Relaxed structures: Al0.0625Ga0.9375N/In0.375Al0.625N on ZnO(0001)

Each layer is strained to the substrate's lattice, and an alloy is one quasirandom cell.

A superlattice of the two layers (Al18Ga22In8N48), relaxed in r2SCAN:
96
Lattice="6.456 0 0 -3.228 5.5911 0 0 0 31.327" pbc="T T T"
N 3.21 3.722 0.539
N 1.57 0.926 0.606
N 4.851 0.925 0.599
N -0.017 3.674 0.829
Ga 3.212 1.854 1.22
Al -0.018 1.82 1.256
Ga -1.655 4.652 1.282
Ga 1.621 4.653 1.281
N -0.014 1.827 3.164
N 3.215 1.852 3.194
N -1.642 4.646 3.233
N 1.615 4.646 3.232
Ga 1.597 0.921 3.835
Ga 4.831 0.921 3.836
Ga -0.013 3.698 3.806
Ga 3.215 3.706 3.857
N 1.608 0.922 5.797
N 4.834 0.922 5.797
N -0.006 3.711 5.781
N 3.221 3.711 5.815
Ga 3.222 1.847 6.431
Ga -0.006 1.854 6.42
Ga -1.614 4.647 6.42
Ga 1.602 4.647 6.42
N 0 1.857 8.38
N 3.227 1.851 8.395
N -1.609 4.654 8.386
N 1.608 4.654 8.387
Ga 1.608 0.926 9.018
Ga 4.848 0.927 9.017
Ga 0 3.716 9.017
Ga 3.228 3.722 8.997
N 1.58 0.952 10.989
N 4.888 0.952 10.987
N 0.006 3.682 10.987
N 3.233 3.728 10.951
Al 0.006 1.865 11.603
Ga 3.235 1.868 11.572
Ga -1.611 4.654 11.581
Ga 1.623 4.656 11.581
N 0.009 1.872 13.527
N 3.24 1.88 13.521
N -1.611 4.655 13.54
N 1.631 4.657 13.539
Ga 1.646 0.931 14.141
Ga 4.832 0.93 14.149
Ga 3.238 3.726 14.192
Ga 0.012 3.753 14.17
N 1.771 0.874 16.084
N 4.721 0.873 16.099
N 0.019 3.889 16.144
N 3.243 3.728 16.176
In 0.022 1.85 16.731
Al -1.605 4.696 16.723
Al 1.641 4.692 16.741
Al 3.241 1.855 16.759
N -1.723 4.766 18.615
N 3.241 1.867 18.706
N 1.765 4.758 18.652
N 0.029 1.726 18.843
Al 4.865 0.949 19.344
In 0.006 3.77 19.325
Al 3.268 3.753 19.273
Al 1.629 0.924 19.367
N 4.862 1.065 21.245
N 3.38 3.68 21.185
N 1.628 0.922 21.312
N -0.103 3.671 21.425
Al 3.256 1.886 21.831
Al -0.002 1.879 21.931
Al -1.601 4.646 21.938
In 1.661 4.66 21.983
N 3.229 1.902 23.692
N -1.508 4.589 23.845
N -0.004 2.019 23.87
N 1.505 4.589 24.097
In 1.638 0.942 24.626
Al -0.031 3.744 24.624
In 4.811 0.98 24.689
In 3.264 3.704 24.752
N -0.042 3.878 26.621
N 1.74 0.872 26.793
N 4.677 0.883 26.832
N 3.212 3.713 26.919
In -0.012 1.884 27.398
Al -1.625 4.677 27.392
Al 1.573 4.673 27.37
Al 3.204 1.851 27.481
N -1.746 4.736 29.296
N 1.701 4.729 29.283
N 3.203 1.853 29.406
N -0.019 1.716 29.514
Al 3.205 3.744 29.935
Al 1.594 0.911 30.017
Al 4.821 0.907 30.006
In -0.021 3.753 30.044

A superlattice of the two layers (Al17Ga23In8N48), relaxed in r2SCAN:
96
Lattice="6.456 0 0 -3.228 5.5911 0 0 0 31.327" pbc="T T T"
N -0.02 1.83 0.536
N 3.216 1.859 0.505
N -1.651 4.648 0.55
N 1.603 4.646 0.768
Ga 1.602 0.922 1.185
Ga 4.821 0.944 1.238
Ga -0.041 3.696 1.215
Ga 3.23 3.697 1.252
N 1.608 0.923 3.16
N 4.828 0.936 3.194
N -0.024 3.708 3.182
N 3.228 3.706 3.206
Ga 3.215 1.848 3.826
Ga -0.006 1.852 3.808
Ga 1.599 4.648 3.788
Ga -1.62 4.653 3.812
N -0.002 1.855 5.766
N 3.22 1.851 5.784
N -1.617 4.657 5.774
N 1.605 4.653 5.762
Ga 1.604 0.925 6.409
Ga 4.842 0.924 6.397
Ga -0.003 3.718 6.395
Ga 3.221 3.724 6.385
N 3.228 3.727 8.343
N 1.576 0.948 8.373
N 4.881 0.948 8.364
N 0.001 3.682 8.363
Al 0 1.863 8.969
Ga 3.231 1.861 8.958
Ga -1.611 4.654 8.969
Ga 1.612 4.656 8.968
N 0.004 1.869 10.876
N 3.236 1.866 10.912
N -1.605 4.657 10.931
N 1.617 4.659 10.93
Ga 1.62 0.94 11.524
Ga 4.849 0.939 11.532
Ga 3.233 3.723 11.542
Ga 0.008 3.723 11.559
N 1.633 0.945 13.477
N 4.844 0.941 13.493
N 0.013 3.73 13.541
N 3.236 3.721 13.5
Ga 0.015 1.839 14.118
Ga -1.625 4.684 14.111
Ga 1.648 4.679 14.133
Ga 3.234 1.864 14.151
N 0.025 1.715 16.061
N 3.236 1.866 16.146
N 1.764 4.747 16.098
N -1.728 4.756 16.056
Al 1.609 0.929 16.729
Al 4.878 0.954 16.701
In 0.002 3.728 16.681
Al 3.266 3.747 16.691
N 4.88 1.082 18.604
N 3.378 3.683 18.587
N 1.614 0.935 18.678
N -0.103 3.667 18.788
Al 3.26 1.887 19.196
Al 0 1.888 19.321
Al -1.599 4.649 19.305
In 1.654 4.673 19.342
N 3.24 1.892 21.057
N -1.498 4.586 21.212
N -0.001 2.02 21.251
N 1.51 4.588 21.459
In 1.644 0.939 21.986
Al -0.022 3.746 21.998
In 4.817 0.974 22.065
In 3.269 3.7 22.108
N -0.025 3.879 23.994
N 1.756 0.87 24.146
N 4.692 0.879 24.209
N 3.224 3.712 24.282
Al 1.59 4.671 24.75
Al 3.214 1.849 24.841
In 0.009 1.881 24.758
Al -1.612 4.68 24.751
N -1.733 4.743 26.648
N 1.72 4.727 26.676
N 3.209 1.851 26.759
N 0.006 1.709 26.873
Al 3.241 3.732 27.298
Al 1.612 0.907 27.398
Al 4.832 0.93 27.36
In -0.024 3.744 27.396
N 3.36 3.65 29.216
N 1.617 0.906 29.337
N 4.828 1.056 29.258
N -0.132 3.647 29.499
Al -0.023 1.832 29.946
Al 3.235 1.863 29.898
Al -1.64 4.641 29.97
In 1.65 4.657 29.983
